Relaxed structures from a DFT study of Al (Fm-3m); in biaxial tension in (100)

They can include metastable forms, forms that only their symmetry keeps from distorting, and reference structures, such as a clean host or a free molecule. Many lattices were held, and may come from another functional.

The crystal (Al), relaxed in r2SCAN with its biaxial tensile strain held at 0.8% and its other strains free:
{"group": "I4/mmm", "cell": {"a": 2.843, "c": 3.958}, "sites": [["Al", "2a", 0, 0, 0]]}

The crystal (Al), relaxed in r2SCAN with its biaxial tensile strain held at 2% and its other strains free:
{"group": "I4/mmm", "cell": {"a": 2.876, "c": 3.915}, "sites": [["Al", "2a", 0, 0, 0]]}

The crystal (Al), relaxed in r2SCAN with its biaxial tensile strain held at 4% and its other strains free:
{"group": "I4/mmm", "cell": {"a": 2.933, "c": 3.843}, "sites": [["Al", "2a", 0, 0, 0]]}

The crystal (Al), relaxed in r2SCAN with its biaxial tensile strain held at 6% and its other strains free:
{"group": "I4/mmm", "cell": {"a": 2.989, "c": 3.768}, "sites": [["Al", "2a", 0, 0, 0]]}

The crystal (Al), relaxed in r2SCAN with its biaxial tensile strain held at 8% and its other strains free:
{"group": "I4/mmm", "cell": {"a": 3.046, "c": 3.692}, "sites": [["Al", "2a", 0, 0, 0]]}

The crystal (Al), relaxed in r2SCAN with its biaxial tensile strain held at 10% and its other strains free:
{"group": "I4/mmm", "cell": {"a": 3.102, "c": 3.558}, "sites": [["Al", "2a", 0, 0, 0]]}

The crystal (Al), relaxed in r2SCAN with its biaxial tensile strain held at 9.5% and its other strains free:
{"group": "I4/mmm", "cell": {"a": 3.088, "c": 3.605}, "sites": [["Al", "2a", 0, 0, 0]]}

The crystal (Al), relaxed in r2SCAN with its biaxial tensile strain held at 9% and its other strains free:
{"group": "I4/mmm", "cell": {"a": 3.074, "c": 3.639}, "sites": [["Al", "2a", 0, 0, 0]]}

The crystal (Al), relaxed in PBEsol with its biaxial tensile strain held at 0.8% and its other strains free:
{"group": "I4/mmm", "cell": {"a": 2.862, "c": 3.981}, "sites": [["Al", "2a", 0, 0, 0]]}

The crystal (Al), relaxed in PBEsol with its biaxial tensile strain held at 2% and its other strains free:
{"group": "I4/mmm", "cell": {"a": 2.896, "c": 3.932}, "sites": [["Al", "2a", 0, 0, 0]]}

The crystal (Al), relaxed in PBEsol with its biaxial tensile strain held at 4% and its other strains free:
{"group": "I4/mmm", "cell": {"a": 2.953, "c": 3.854}, "sites": [["Al", "2a", 0, 0, 0]]}

The crystal (Al), relaxed in PBEsol with its biaxial tensile strain held at 6% and its other strains free:
{"group": "I4/mmm", "cell": {"a": 3.01, "c": 3.782}, "sites": [["Al", "2a", 0, 0, 0]]}

The crystal (Al), relaxed in PBEsol with its biaxial tensile strain held at 8% and its other strains free:
{"group": "I4/mmm", "cell": {"a": 3.067, "c": 3.711}, "sites": [["Al", "2a", 0, 0, 0]]}

The crystal (Al), relaxed in PBEsol with its biaxial tensile strain held at 10% and its other strains free:
{"group": "I4/mmm", "cell": {"a": 3.124, "c": 3.59}, "sites": [["Al", "2a", 0, 0, 0]]}

The crystal (Al), relaxed in PBEsol with its biaxial tensile strain held at 9.5% and its other strains free:
{"group": "I4/mmm", "cell": {"a": 3.109, "c": 3.631}, "sites": [["Al", "2a", 0, 0, 0]]}

The crystal (Al), relaxed in PBEsol with its biaxial tensile strain held at 9% and its other strains free:
{"group": "I4/mmm", "cell": {"a": 3.095, "c": 3.662}, "sites": [["Al", "2a", 0, 0, 0]]}

The crystal (Al), relaxed in RPBE with its biaxial tensile strain held at 0.8% and its other strains free:
{"group": "I4/mmm", "cell": {"a": 2.895, "c": 4.027}, "sites": [["Al", "2a", 0, 0, 0]]}

The crystal (Al), relaxed in RPBE with its biaxial tensile strain held at 2% and its other strains free:
{"group": "I4/mmm", "cell": {"a": 2.93, "c": 3.977}, "sites": [["Al", "2a", 0, 0, 0]]}

The crystal (Al), relaxed in RPBE with its biaxial tensile strain held at 4% and its other strains free:
{"group": "I4/mmm", "cell": {"a": 2.987, "c": 3.898}, "sites": [["Al", "2a", 0, 0, 0]]}

The crystal (Al), relaxed in RPBE with its biaxial tensile strain held at 6% and its other strains free:
{"group": "I4/mmm", "cell": {"a": 3.045, "c": 3.828}, "sites": [["Al", "2a", 0, 0, 0]]}

The crystal (Al), relaxed in RPBE with its biaxial tensile strain held at 8% and its other strains free:
{"group": "I4/mmm", "cell": {"a": 3.102, "c": 3.76}, "sites": [["Al", "2a", 0, 0, 0]]}

The crystal (Al), relaxed in RPBE with its biaxial tensile strain held at 10% and its other strains free:
{"group": "I4/mmm", "cell": {"a": 3.16, "c": 3.644}, "sites": [["Al", "2a", 0, 0, 0]]}

The crystal (Al), relaxed in RPBE with its biaxial tensile strain held at 9.36% and its other strains free:
{"group": "I4/mmm", "cell": {"a": 3.141, "c": 3.691}, "sites": [["Al", "2a", 0, 0, 0]]}

The crystal (Al), relaxed in RPBE with its biaxial tensile strain held at 8.72% and its other strains free:
{"group": "I4/mmm", "cell": {"a": 3.123, "c": 3.726}, "sites": [["Al", "2a", 0, 0, 0]]}
